Relaxed crystal structures

GeSiO4 (I41md), relaxed in HSE06:
{"group": "I4_1md", "cell": {"a": 6.077, "c": 5.528}, "sites": [["Si", "4a", 0, 0, 0], ["Ge", "4a", 0, 0, 0.4988], ["O", "8b", 0, 0.3056, 0.0103], ["O", "8b", 0, 0.3083, 0.4874]]}

ZrSiO4 (I41/a), relaxed in HSEsol:
{"group": "I4_1/a", "origin": 2, "cell": {"a": 4.704, "c": 10.397}, "sites": [["Si", "4a", 0, 0.25, 0.125], ["Zr", "4b", 0, 0.25, 0.625], ["O", "16f", 0.1577, -0.0092, 0.2031]]}

PaBO4 (I41/amd), relaxed in HSE06:
{"group": "I4_1/amd", "origin": 2, "cell": {"a": 6.721, "c": 5.742}, "sites": [["Pa", "4a", 0, 0.75, 0.125], ["B", "4b", 0, 0.25, 0.375], ["O", "16h", 0, 0.0765, 0.2153]]}

SbPO4 (P21/m), relaxed in HSE06:
{"group": "P2_1/m", "cell": {"a": 5.343, "b": 6.785, "c": 4.865, "beta": 95.59}, "sites": [["Sb", "2e", 0.1987, 0.25, 0.2025], ["P", "2e", 0.6065, 0.25, 0.729], ["O", "2e", 0.3433, 0.25, 0.8411], ["O", "2e", 0.5446, 0.25, 0.4104], ["O", "4f", 0.7595, 0.0691, 0.8204]]}
